Relaxed point defects in Si3N4 (P63/m)

Each is one defect in a periodic cell, named by the atoms that it adds and removes. Nearby atoms may have rearranged, and its site needn't be the most stable one. Unless it was free, the lattice is the bulk crystal's, which may come from another functional.

One interstitial Si atom (N48Si37), relaxed in r2SCAN with the lattice free:
85
Lattice="3.8124 -6.6033 -5.8117 -7.6248 0 -5.8117 3.8124 6.6033 -5.8117" pbc="T T T"
N 2.45 -0.198 -15.273
N -1.061 2.243 -15.273
Si -2.258 -1.545 -13.833
Si 2.459 -1.162 -13.833
Si -0.232 2.732 -13.833
Si -0.01 0.008 -13.084
N -1.423 -2.039 -12.383
N 2.469 -0.191 -12.383
N -1.077 2.255 -12.383
Si 0.211 -2.715 -12.332
Si -2.479 1.178 -12.332
Si 2.237 1.562 -12.332
N -2.453 -4.629 -10.89
Si -4.035 -3.905 -10.908
N -3.819 -2.188 -10.914
N 1.04 -2.225 -10.892
N 3.797 -2.192 -10.914
Si -2.228 -1.508 -10.91
Si 5.392 -1.52 -10.908
Si 2.412 -1.154 -10.91
N -2.47 0.215 -10.892
N 5.228 0.212 -10.89
N 1.399 2.035 -10.892
Si -0.215 2.687 -10.91
N -2.805 4.443 -10.89
N -0.008 4.405 -10.914
Si -1.387 5.451 -10.908
N 2.778 -4.423 -9.453
N -1.38 -1.957 -9.463
N 6.205 -2.019 -9.461
N 2.377 -0.195 -9.463
N -1.028 2.177 -9.463
N 2.433 4.639 -9.453
Si -1.605 -5.078 -9.443
N -0.014 -4.398 -9.439
Si 0.202 -2.681 -9.445
Si -2.446 1.169 -9.445
Si 5.193 1.171 -9.443
Si 2.213 1.537 -9.445
N -3.825 2.215 -9.439
N 3.808 2.209 -9.439
Si -3.618 3.933 -9.443
N -2.411 -4.547 -7.971
Si 3.586 -3.923 -8.002
N -3.817 -2.166 -8.012
N 1.005 -2.168 -7.996
N 3.776 -2.201 -8.012
Si -2.217 -1.506 -8.003
Si -5.213 -1.14 -8.002
Si 2.405 -1.145 -8.003
N -2.403 0.218 -7.996
N 5.135 0.208 -7.971
N 1.367 1.976 -7.996
Si -0.219 2.676 -8.003
N -2.755 4.365 -7.971
N 0.01 4.392 -8.012
Si 1.597 5.089 -8.002
Si 1.387 -5.441 -6.538
N 0.015 -4.386 -6.529
N 2.787 -4.418 -6.546
Si 0.206 -2.663 -6.539
N -1.383 -1.961 -6.548
N -5.242 -0.201 -6.546
N 2.381 -0.195 -6.548
Si -2.432 1.157 -6.539
Si -5.429 1.523 -6.538
Si 2.195 1.532 -6.539
N -3.828 2.183 -6.529
N -1.029 2.182 -6.548
N 3.782 2.228 -6.529
Si 4.011 3.944 -6.538
N 2.425 4.644 -6.546
N 1.014 -2.164 -5.089
Si -2.224 -1.52 -5.093
Si 2.42 -1.144 -5.093
N -2.403 0.208 -5.089
N 1.359 1.981 -5.089
Si -0.227 2.69 -5.093
Si 0.207 -2.673 -3.637
N 2.383 -0.191 -3.641
Si -2.441 1.161 -3.637
Si 2.203 1.537 -3.637
N 1.009 -2.164 -2.182
N -2.402 0.212 -2.182
N 1.362 1.978 -2.182
